Relaxed structures from a DFT study of atomic O adsorbed on Si-terminated tetragonal MoSi2(112) precovered with 14.5 O per nm²

They can include metastable forms and reference structures, such as a clean host or a free molecule. Learned potentials proposed many of the starting structures, and made any amorphous part.

A slab (Mo24O19Si60), relaxed in rev-vdW-DF2 with the first 48 atoms held:
103
Lattice="12.8556 0 0 -3.222 9.6417 0 0 0 25" pbc="T T F"
Si 3.178 3.18 6
Si 9.606 3.18 6
Si -0.039 6.394 6
Si 6.389 6.394 6
Si 3.172 9.608 6
Si 9.6 9.608 6
Si 5.609 2.397 6.673
Si 12.036 2.397 6.673
Si 2.392 5.611 6.673
Si 8.82 5.611 6.673
Si -0.825 8.825 6.673
Si 5.603 8.825 6.673
Mo 1.581 1.583 7.321
Mo 8.009 1.583 7.321
Mo 4.793 4.797 7.321
Mo 11.22 4.797 7.321
Mo 1.576 8.011 7.321
Mo 8.004 8.011 7.321
Si 3.982 0.769 7.968
Si 10.41 0.769 7.968
Si 0.765 3.983 7.968
Si 7.193 3.983 7.968
Si 3.977 7.197 7.968
Si 10.404 7.197 7.968
Si 3.196 3.199 8.641
Si 9.624 3.199 8.641
Si -0.02 6.413 8.641
Si 6.407 6.413 8.641
Si 3.191 9.627 8.641
Si 9.619 9.627 8.641
Mo 5.597 2.385 9.289
Mo 12.024 2.385 9.289
Mo 2.38 5.599 9.289
Mo 8.808 5.599 9.289
Mo -0.836 8.813 9.289
Mo 5.591 8.813 9.289
Si 1.57 1.571 9.937
Si 7.997 1.571 9.937
Si 4.781 4.785 9.937
Si 11.209 4.785 9.937
Si 1.564 7.999 9.937
Si 7.992 7.999 9.937
Si 4 0.787 10.609
Si 10.428 0.787 10.609
Si 0.784 4.001 10.609
Si 7.212 4.001 10.609
Si 3.995 7.215 10.609
Si 10.423 7.215 10.609
Mo 3.207 3.2 11.185
Mo -0.023 6.423 11.177
Mo 6.37 6.432 11.214
Mo 9.635 9.616 11.166
Mo 3.202 9.623 11.257
Mo 9.618 3.187 11.35
Si 8.746 5.65 11.936
Si 12.087 2.292 11.972
Si 2.373 5.554 11.966
Si 5.585 2.404 12.067
Si 5.57 8.754 12.109
Si -0.84 8.813 12.159
Si 8.083 8.081 12.381
Si 1.71 1.652 12.508
Si -1.547 4.901 12.508
Si 4.814 4.921 12.539
Si 8.155 1.504 12.569
Si 1.588 8.109 12.565
Mo 0.776 3.945 13.064
Mo 10.422 7.218 13.065
Mo 10.551 0.664 13.192
Mo 4.025 0.792 13.212
Mo 7.126 4.097 13.244
Mo 3.824 7.208 13.297
Si 9.663 3.234 13.933
O 8.166 2.33 14.149
O 12.373 0.647 14.644
O 8.975 4.623 14.617
Si 2.079 5.727 14.578
Si -0.28 2.348 14.725
O 0.38 5.39 14.653
Si 5.35 8.582 14.726
Si -2.649 8.976 14.716
O 3.748 2.575 14.873
O 10.878 2.649 14.932
Si -0.957 6.416 14.968
O 6.577 9.544 14.998
Si 5.381 3.178 15.08
Si 2.191 3.279 15.063
O 9.182 7.589 15.076
O 3.789 8.999 15.112
Si 5.648 0.402 15.19
O 5.434 6.974 15.157
Si 6.373 5.552 15.299
Si 0.073 9.081 15.398
Si 9.195 5.993 15.593
O 6.121 1.881 15.774
O 2.602 4.724 15.808
O 0.039 7.469 15.754
O -1.523 9.469 15.816
O 0.912 2.555 15.914
O 5.416 4.471 16.126
O 10.752 5.793 16.101
O 7.699 5.938 16.278
O 1.357 9.525 16.364

A slab (Mo24O19Si60), relaxed in rev-vdW-DF2 with the first 48 atoms held:
103
Lattice="12.8556 0 0 -3.222 9.6417 0 0 0 25" pbc="T T F"
Si 3.178 3.18 6
Si 9.606 3.18 6
Si -0.039 6.394 6
Si 6.389 6.394 6
Si 3.172 9.608 6
Si 9.6 9.608 6
Si 5.609 2.397 6.673
Si 12.036 2.397 6.673
Si 2.392 5.611 6.673
Si 8.82 5.611 6.673
Si -0.825 8.825 6.673
Si 5.603 8.825 6.673
Mo 1.581 1.583 7.321
Mo 8.009 1.583 7.321
Mo 4.793 4.797 7.321
Mo 11.22 4.797 7.321
Mo 1.576 8.011 7.321
Mo 8.004 8.011 7.321
Si 3.982 0.769 7.968
Si 10.41 0.769 7.968
Si 0.765 3.983 7.968
Si 7.193 3.983 7.968
Si 3.977 7.197 7.968
Si 10.404 7.197 7.968
Si 3.196 3.199 8.641
Si 9.624 3.199 8.641
Si -0.02 6.413 8.641
Si 6.407 6.413 8.641
Si 3.191 9.627 8.641
Si 9.619 9.627 8.641
Mo 5.597 2.385 9.289
Mo 12.024 2.385 9.289
Mo 2.38 5.599 9.289
Mo 8.808 5.599 9.289
Mo -0.836 8.813 9.289
Mo 5.591 8.813 9.289
Si 1.57 1.571 9.937
Si 7.997 1.571 9.937
Si 4.781 4.785 9.937
Si 11.209 4.785 9.937
Si 1.564 7.999 9.937
Si 7.992 7.999 9.937
Si 4 0.787 10.609
Si 10.428 0.787 10.609
Si 0.784 4.001 10.609
Si 7.212 4.001 10.609
Si 3.995 7.215 10.609
Si 10.423 7.215 10.609
Mo 3.184 3.208 11.181
Mo -0.019 6.411 11.152
Mo 6.38 6.427 11.228
Mo 3.196 9.624 11.269
Mo 9.63 9.625 11.276
Mo 9.612 3.18 11.35
Si 8.778 5.615 11.854
Si -0.698 8.72 11.934
Si 12.022 2.373 11.958
Si 2.362 5.572 11.963
Si 5.549 2.356 12.097
Si 5.597 8.752 12.089
Si 8.153 1.465 12.549
Si 1.622 1.789 12.454
Si -1.573 4.928 12.532
Si 4.787 4.926 12.527
Si 8.039 7.915 12.633
Si 1.594 8.095 12.573
Mo -2.388 7.269 12.997
Mo 0.724 4.04 13.095
Mo 10.588 0.669 13.207
Mo 7.067 4.073 13.249
Mo 3.923 0.792 13.267
Mo 3.826 7.231 13.282
Si 9.6 3.179 13.925
Si -2.261 9.5 13.96
O 8.111 2.261 14.123
O 8.659 7.269 14.274
O 12.508 0.736 14.623
O 8.86 4.525 14.612
Si 2.038 5.785 14.572
Si 5.418 8.63 14.636
Si -0.302 2.445 14.748
O 0.313 5.603 14.697
O 3.707 2.664 14.833
O 10.829 2.618 14.928
O 2.316 0.344 14.962
Si -1.119 6.566 14.982
O 3.876 9.128 14.997
O 6.689 9.495 15.022
Si 5.334 3.235 15.051
Si 2.144 3.361 15.088
O 5.339 7.016 15.083
Si 5.735 0.465 15.152
Si 6.249 5.584 15.249
Si 8.941 6.025 15.343
Si 0.354 8.954 15.377
O 6.053 1.94 15.793
O 2.547 4.805 15.832
O 0.882 2.631 15.961
O 10.442 6.08 16
O -0.307 7.62 15.993
O 5.308 4.521 16.105
O 7.56 6.013 16.216
O 1.59 9.367 16.357

A slab (Mo24O19Si60), relaxed in rev-vdW-DF2 with the first 48 atoms held:
103
Lattice="12.8556 0 0 -3.222 9.6417 0 0 0 22.5" pbc="T T F"
Si 3.178 3.18 6
Si 9.606 3.18 6
Si -0.039 6.394 6
Si 6.389 6.394 6
Si 3.172 9.608 6
Si 9.6 9.608 6
Si 5.609 2.397 6.673
Si 12.036 2.397 6.673
Si 2.392 5.611 6.673
Si 8.82 5.611 6.673
Si -0.825 8.825 6.673
Si 5.603 8.825 6.673
Mo 1.581 1.583 7.321
Mo 8.009 1.583 7.321
Mo 4.793 4.797 7.321
Mo 11.22 4.797 7.321
Mo 1.576 8.011 7.321
Mo 8.004 8.011 7.321
Si 3.982 0.769 7.968
Si 10.41 0.769 7.968
Si 0.765 3.983 7.968
Si 7.193 3.983 7.968
Si 3.977 7.197 7.968
Si 10.404 7.197 7.968
Si 3.196 3.199 8.641
Si 9.624 3.199 8.641
Si -0.02 6.413 8.641
Si 6.407 6.413 8.641
Si 3.191 9.627 8.641
Si 9.619 9.627 8.641
Mo 5.597 2.385 9.289
Mo 12.024 2.385 9.289
Mo 2.38 5.599 9.289
Mo 8.808 5.599 9.289
Mo -0.836 8.813 9.289
Mo 5.591 8.813 9.289
Si 1.57 1.571 9.937
Si 7.997 1.571 9.937
Si 4.781 4.785 9.937
Si 11.209 4.785 9.937
Si 1.564 7.999 9.937
Si 7.992 7.999 9.937
Si 4 0.787 10.609
Si 10.428 0.787 10.609
Si 0.784 4.001 10.609
Si 7.212 4.001 10.609
Si 3.995 7.215 10.609
Si 10.423 7.215 10.609
Mo 3.192 3.203 11.185
Mo -0.033 6.441 11.21
Mo 6.404 6.408 11.177
Mo -3.215 9.625 11.184
Mo 3.193 9.618 11.261
Mo 9.613 3.187 11.36
Si 2.353 5.622 11.936
Si 12.065 2.309 11.98
Si 5.574 2.418 11.959
Si 8.717 5.621 12
Si 5.623 8.732 12.044
Si -0.81 8.821 12.224
Si 8.08 8.055 12.44
Si 8.145 1.424 12.516
Si 1.712 1.691 12.515
Si -1.596 4.921 12.492
Si 4.851 4.887 12.506
Si 1.606 8.102 12.736
Mo 0.736 4.011 13.087
Mo 4.024 7.176 13.091
Mo 10.322 7.23 13.132
Mo 10.534 0.653 13.162
Mo 7.089 4.024 13.225
Mo 4.067 0.86 13.25
Si 9.575 3.117 13.973
O 8.062 2.178 14.088
O 2.137 7.306 14.352
O 12.343 0.74 14.643
Si 1.73 5.722 14.607
Si -2.589 9.162 14.563
O 8.796 4.376 14.744
Si -0.323 2.436 14.758
O 0.094 5.391 14.806
Si 5.08 8.738 14.753
O 3.704 2.728 14.923
O 6.477 9.536 14.869
O 10.861 2.723 14.974
O 5.259 7.061 14.966
Si 5.354 3.331 15.129
Si 2.147 3.383 15.102
Si 6.332 5.742 15.063
Si 9.199 6.009 15.054
Si -1.166 6.526 15.091
Si 0.109 9.147 15.438
Si 5.656 0.541 15.452
O 1.77 0.11 15.603
O 3.846 9.324 15.644
O 7.715 6.404 15.71
O 2.507 4.901 15.799
O -0.158 7.576 15.863
O 5.996 2.077 15.961
O 0.856 2.679 15.953
O 5.48 4.703 16.059
O 10.504 5.912 16.11
O 1.271 9.622 16.509

A slab (Mo24O19Si60), relaxed in rev-vdW-DF2 with the first 48 atoms held:
103
Lattice="12.8556 0 0 -3.222 9.6417 0 0 0 22.5" pbc="T T F"
Si 3.178 3.18 6
Si 9.606 3.18 6
Si -0.039 6.394 6
Si 6.389 6.394 6
Si 3.172 9.608 6
Si 9.6 9.608 6
Si 5.609 2.397 6.673
Si 12.036 2.397 6.673
Si 2.392 5.611 6.673
Si 8.82 5.611 6.673
Si -0.825 8.825 6.673
Si 5.603 8.825 6.673
Mo 1.581 1.583 7.321
Mo 8.009 1.583 7.321
Mo 4.793 4.797 7.321
Mo 11.22 4.797 7.321
Mo 1.576 8.011 7.321
Mo 8.004 8.011 7.321
Si 3.982 0.769 7.968
Si 10.41 0.769 7.968
Si 0.765 3.983 7.968
Si 7.193 3.983 7.968
Si 3.977 7.197 7.968
Si 10.404 7.197 7.968
Si 3.196 3.199 8.641
Si 9.624 3.199 8.641
Si -0.02 6.413 8.641
Si 6.407 6.413 8.641
Si 3.191 9.627 8.641
Si 9.619 9.627 8.641
Mo 5.597 2.385 9.289
Mo 12.024 2.385 9.289
Mo 2.38 5.599 9.289
Mo 8.808 5.599 9.289
Mo -0.836 8.813 9.289
Mo 5.591 8.813 9.289
Si 1.57 1.571 9.937
Si 7.997 1.571 9.937
Si 4.781 4.785 9.937
Si 11.209 4.785 9.937
Si 1.564 7.999 9.937
Si 7.992 7.999 9.937
Si 4 0.787 10.609
Si 10.428 0.787 10.609
Si 0.784 4.001 10.609
Si 7.212 4.001 10.609
Si 3.995 7.215 10.609
Si 10.423 7.215 10.609
Mo 3.184 3.208 11.181
Mo -0.019 6.412 11.152
Mo 6.38 6.427 11.228
Mo 3.196 9.624 11.269
Mo 9.63 9.626 11.276
Mo 9.612 3.18 11.351
Si 8.778 5.615 11.854
Si -0.698 8.72 11.934
Si 12.021 2.372 11.959
Si 2.362 5.572 11.963
Si 5.549 2.356 12.097
Si 5.597 8.752 12.088
Si 8.153 1.466 12.549
Si 1.621 1.789 12.454
Si -1.573 4.928 12.532
Si 4.787 4.927 12.527
Si 8.039 7.914 12.633
Si 1.594 8.096 12.573
Mo -2.388 7.269 12.997
Mo 0.724 4.04 13.095
Mo 10.586 0.668 13.207
Mo 7.067 4.073 13.249
Mo 3.923 0.792 13.268
Mo 3.826 7.231 13.283
Si 9.601 3.18 13.926
Si -2.261 9.499 13.961
O 8.113 2.262 14.124
O 8.659 7.268 14.274
O 12.509 0.736 14.624
O 8.861 4.526 14.612
Si 2.038 5.785 14.573
Si 5.419 8.629 14.636
Si -0.302 2.445 14.749
O 0.314 5.603 14.697
O 3.707 2.663 14.833
O 10.83 2.621 14.931
O 2.316 0.344 14.962
Si -1.118 6.567 14.982
O 3.878 9.128 14.998
O 6.691 9.494 15.02
Si 5.335 3.235 15.05
Si 2.145 3.361 15.088
O 5.339 7.015 15.083
Si 5.736 0.464 15.152
Si 6.25 5.584 15.25
Si 8.941 6.025 15.344
Si 0.354 8.954 15.378
O 6.055 1.94 15.791
O 2.548 4.805 15.831
O 0.883 2.632 15.961
O 10.442 6.082 16
O -0.305 7.62 15.993
O 5.309 4.521 16.106
O 7.56 6.013 16.216
O 1.591 9.367 16.357
